Relaxed structures: Fm-3m NbN(100) on R-3 MgPdF6(21-3-2)

6 cells of NbN(100) on 1 of MgPdF6(21-3-2), with [03-1] along [2-201]; the film is strained by +3.8% and −1.4% in the plane and −0.1% along its normal. The learned potential PET-MAD placed the film on the substrate, for up to three pairs of terminations. DFT then relaxed up to 6 Å on each side of the interface, with the rest of the substrate held and the rest of the film rigid, and the same atoms of each slab alone.

The interface (72 F, 12 Mg, 36 N, 36 Nb and 12 Pd atoms), relaxed in r2SCAN+rVV10:
168
Lattice="7.1966 0 0 2.6454 8.2706 0 0 0 46.08" pbc="T T F"
F 7.378 1.141 7.057
F 7.102 3.781 7.153
F 2.265 2.685 7.818
Pd 7.606 2.462 8.351
F 3.604 0.329 8.61
Mg 3.844 2.186 8.775
F 6.572 5.988 8.768
F 5.742 2.277 8.865
F 8.674 7.591 9.282
F 1.011 1.056 9.605
F 7.861 3.783 9.775
Pd 6.885 7.379 9.962
Mg 3.215 7.534 10.156
F 2.983 5.578 10.306
F 3.218 2.883 10.398
F 5.091 7.214 10.616
F 5.356 4.418 10.861
F 4.504 0.627 11.204
F 7.536 6.176 11.287
Mg 7.207 4.249 11.569
Pd 3.6 4.303 11.622
F 6.837 2.338 11.913
F 2.567 7.918 11.917
F 1.838 4.128 12.344
F 2.071 1.231 12.419
F 4.243 2.993 12.856
F 3.957 5.709 12.853
Mg 3.925 1.037 13.101
Pd 7.508 1.049 13.162
F 6.546 4.705 13.415
F 6.219 7.405 13.475
F 5.746 0.843 13.856
F 8.647 6.293 13.992
F 7.847 2.432 14.433
F 3.623 8.002 14.373
Mg 3.281 6.087 14.698
Pd 6.879 6.087 14.698
F 3.265 1.472 14.963
F 2.938 4.172 15.023
F 5.111 5.881 15.404
F 5.366 3.061 15.54
F 7.54 4.77 15.921
F 7.212 7.47 15.981
Pd 3.598 2.855 16.246
Mg 7.197 2.855 16.246
F 2.63 6.51 16.512
F 6.854 0.94 16.572
F 1.83 2.649 16.953
F 4.731 8.099 17.088
F 4.259 1.537 17.469
F 3.931 4.237 17.529
Pd 2.963 7.893 17.794
Mg 6.561 7.893 17.794
F 6.546 3.278 18.06
F 6.219 5.978 18.12
F 8.392 7.687 18.501
F 8.647 4.866 18.636
F 3.623 6.575 19.017
F 0.651 1.004 19.078
Mg 3.281 4.66 19.343
Pd 6.879 4.66 19.343
F 3.265 0.045 19.608
F 2.938 2.745 19.668
F 5.111 4.454 20.049
F 5.367 1.633 20.185
F 7.54 3.342 20.566
F 7.223 6.034 20.617
Mg 7.12 1.435 20.82
Pd 3.549 1.428 20.94
F 2.62 5.069 21.172
F 9.383 7.806 21.243
F 4.66 6.752 21.736
F 1.587 1.219 21.817
F 4.203 0.085 22.171
F 3.992 2.804 22.275
Mg 6.504 6.404 22.377
Pd 2.902 6.476 22.438
F 6.047 4.562 22.877
F 8.35 6.182 23.155
F 6.576 1.905 23.335
Mg 1.243 1.296 23.749
F 1.628 3.174 23.659
F 3.621 5.247 23.733
F 3.168 7.805 23.809
Mg 3.431 3.39 24.036
F 6.088 6.929 24.188
F 3.116 1.388 24.356
Pd 6.607 3.573 24.439
Pd 4.426 0.078 25.048
F 7.007 5.108 25.657
F 7.43 2.555 26.022
F 2.976 3.82 26.01
F 4.8 5.572 26.028
F 8.532 7.234 25.974
F 1.55 0.212 26.069
F 5.027 1.653 26.098
Nb 6.043 5.369 27.411
N 6.394 7.472 27.807
N 8.039 4.977 27.88
Nb 4.46 8.248 27.939
Nb 2.788 4.201 27.965
Nb 8.528 7.123 28.013
Nb 4.535 1.327 28.074
N 2.462 2.084 28.093
Nb 7.474 2.852 28.078
N 5.321 3.582 28.074
N 6.773 0.759 28.166
N 3.547 6.374 28.154
Nb 6.576 7.668 30.029
N 1.765 0.066 30.136
N 3.149 4.191 30.081
Nb 8.105 4.825 30.072
N 5.876 5.614 30.133
N 4.675 1.468 30.18
N 7.522 2.726 30.21
Nb 5.43 3.565 30.207
Nb 3.635 6.294 30.237
N 8.69 6.937 30.19
Nb 6.823 0.688 30.3
Nb 2.527 2.14 30.287
Nb 4.32 1.517 32.327
Nb 7.221 2.988 32.313
Nb 3.028 4.079 32.283
N 8.242 4.926 32.326
Nb 1.505 0.041 32.359
N 6.558 0.906 32.436
N 2.119 2.106 32.421
N 5.107 3.533 32.37
Nb 6.102 5.459 32.411
N 3.892 6.121 32.407
Nb 8.966 7 32.378
N 6.56 7.636 32.365
N 1.726 0.074 34.528
Nb 6.744 0.764 34.528
N 4.566 1.453 34.528
Nb 2.387 2.142 34.528
N 7.405 2.831 34.528
Nb 5.227 3.521 34.528
N 3.049 4.21 34.528
Nb 8.067 4.899 34.528
N 5.888 5.588 34.528
Nb 3.71 6.277 34.528
N 8.728 6.967 34.528
Nb 6.55 7.656 34.528
N 6.754 0.761 36.685
N 2.397 2.14 36.685
N 5.237 3.518 36.685
N 8.077 4.896 36.685
N 3.72 6.275 36.685
N 6.56 7.653 36.685
Nb 1.738 0.072 36.86
Nb 4.578 1.45 36.86
Nb 7.417 2.829 36.86
Nb 3.06 4.207 36.86
Nb 5.9 5.586 36.86
Nb 8.74 6.964 36.86
Nb 6.753 0.767 38.778
Nb 2.396 2.145 38.778
Nb 5.236 3.524 38.778
Nb 8.076 4.902 38.778
Nb 3.719 6.281 38.778
Nb 6.559 7.659 38.778
N 1.736 0.078 39.053
N 4.576 1.456 39.053
N 7.416 2.834 39.053
N 3.059 4.213 39.053
N 5.899 5.591 39.053
N 8.738 6.97 39.053

The slab of R-3 MgPdF6(21-3-2) alone (72 F, 12 Mg and 12 Pd atoms), relaxed in r2SCAN+rVV10:
96
Lattice="7.1966 0 0 2.6454 8.2706 0 0 0 33.6" pbc="T T F"
F 7.378 1.141 6.825
F 7.102 3.781 6.921
F 2.265 2.685 7.586
Pd 7.606 2.462 8.118
F 3.604 0.329 8.378
Mg 3.844 2.186 8.542
F 6.572 5.988 8.536
F 5.742 2.277 8.632
F 8.674 7.591 9.049
F 1.011 1.056 9.373
F 7.861 3.783 9.542
Pd 6.885 7.379 9.73
Mg 3.215 7.534 9.924
F 2.983 5.578 10.074
F 3.218 2.883 10.165
F 5.091 7.214 10.384
F 5.356 4.418 10.629
F 4.504 0.627 10.972
F 7.536 6.176 11.054
Mg 7.207 4.249 11.336
Pd 3.6 4.303 11.39
F 6.837 2.338 11.68
F 2.567 7.918 11.685
F 1.838 4.128 12.112
F 2.071 1.231 12.186
F 4.243 2.993 12.623
F 3.957 5.709 12.621
Mg 3.925 1.037 12.869
Pd 7.508 1.049 12.93
F 6.546 4.705 13.183
F 6.219 7.405 13.243
F 5.746 0.843 13.624
F 8.647 6.293 13.759
F 3.623 8.002 14.14
F 7.847 2.432 14.2
Mg 3.281 6.087 14.466
Pd 6.879 6.087 14.466
F 3.265 1.472 14.731
F 2.938 4.172 14.791
F 5.111 5.881 15.172
F 5.366 3.061 15.307
F 7.54 4.77 15.688
F 7.212 7.47 15.749
Pd 3.598 2.855 16.014
Mg 7.197 2.855 16.014
F 6.854 0.94 16.339
F 2.63 6.51 16.279
F 1.83 2.649 16.72
F 4.731 8.099 16.856
F 4.259 1.537 17.237
F 3.931 4.237 17.297
Pd 2.963 7.893 17.562
Mg 6.561 7.893 17.562
F 6.546 3.278 17.827
F 6.219 5.978 17.887
F 8.392 7.687 18.268
F 8.647 4.866 18.404
F 0.651 1.004 18.845
F 3.623 6.575 18.785
Mg 3.281 4.66 19.11
Pd 6.879 4.66 19.11
F 3.265 0.045 19.375
F 2.938 2.745 19.436
F 5.111 4.454 19.817
F 5.367 1.633 19.952
F 7.54 3.342 20.333
F 7.201 6.036 20.403
Pd 3.605 1.427 20.643
Mg 7.188 1.435 20.709
F 2.603 5.053 20.944
F 9.519 7.755 20.955
F 1.848 1.239 21.378
F 4.713 6.623 21.469
F 4.269 0.131 21.877
F 3.978 2.822 21.892
Pd 2.954 6.447 22.19
Mg 6.537 6.49 22.257
F 6.222 4.558 22.497
F 6.605 1.843 22.568
F 8.399 6.318 22.936
F 1.467 3.533 23.166
F 3.322 7.846 23.437
F 3.571 5.157 23.476
Mg 3.327 3.199 23.661
Pd 6.87 3.35 23.815
F 5.882 6.958 24.016
F 2.899 1.426 24.229
F 5.086 3.14 24.495
F 5.38 0.181 24.925
F 7.169 4.741 25.006
Mg 7.265 0.268 25.088
F 7.508 2.138 25.168
Pd 6.166 8.266 25.449
F 4.317 8.041 26.003
F 6.706 6.926 26.608
F 3.771 1.288 26.765

The strained slab of Fm-3m NbN(100) alone (36 N and 36 Nb atoms), relaxed in r2SCAN+rVV10:
72
Lattice="7.1966 0 0 2.6454 8.2706 0 0 0 25.6" pbc="T T F"
N 8.587 4.681 7.109
N 2.868 1.931 7.242
N 5.676 3.332 7.207
N 4.256 6.052 7.216
N 7.129 7.426 7.211
N 7.266 0.544 7.297
Nb 5.061 1.245 7.52
Nb 7.825 2.631 7.528
Nb 3.451 4.039 7.5
Nb 6.533 5.329 7.497
Nb 9.326 6.726 7.53
Nb 5.008 8.095 7.527
Nb 7.079 0.685 9.511
Nb 2.923 1.878 9.477
Nb 5.861 3.248 9.468
Nb 8.617 4.725 9.456
Nb 4.056 6.099 9.495
Nb 6.838 7.493 9.45
N 4.991 1.243 9.627
N 0.853 2.63 9.612
N 3.654 3.943 9.557
N 6.394 5.37 9.562
N 9.096 6.864 9.585
N 4.686 8.178 9.609
N 7.331 0.537 11.712
N 2.995 1.911 11.704
N 5.831 3.297 11.702
N 8.661 4.663 11.674
N 4.274 6.057 11.702
N 7.109 7.441 11.675
Nb 5.177 1.223 11.835
Nb 0.843 2.587 11.832
Nb 3.664 3.971 11.824
Nb 6.508 5.356 11.825
Nb 9.273 6.736 11.784
Nb 4.962 8.116 11.824
Nb 6.976 0.66 13.909
N 4.797 1.349 13.909
Nb 2.619 2.038 13.909
N 7.637 2.728 13.909
Nb 5.459 3.417 13.909
N 3.28 4.106 13.909
Nb 8.298 4.795 13.909
N 6.12 5.484 13.909
Nb 3.942 6.174 13.909
N 8.96 6.863 13.909
Nb 6.781 7.552 13.909
N 4.603 8.241 13.909
N 6.986 0.657 16.066
N 2.629 2.036 16.066
N 5.469 3.414 16.066
N 8.308 4.793 16.066
N 3.952 6.171 16.066
N 6.791 7.55 16.066
Nb 4.809 1.347 16.241
Nb 7.649 2.725 16.241
Nb 3.292 4.103 16.241
Nb 6.132 5.482 16.241
Nb 8.972 6.86 16.241
Nb 4.615 8.239 16.241
Nb 6.984 0.663 18.159
Nb 2.628 2.042 18.159
Nb 5.467 3.42 18.159
Nb 8.307 4.798 18.159
Nb 3.95 6.177 18.159
Nb 6.79 7.555 18.159
N 4.807 1.352 18.433
N 7.647 2.731 18.433
N 3.29 4.109 18.433
N 6.13 5.487 18.433
N 8.97 6.866 18.433
N 4.613 8.244 18.433
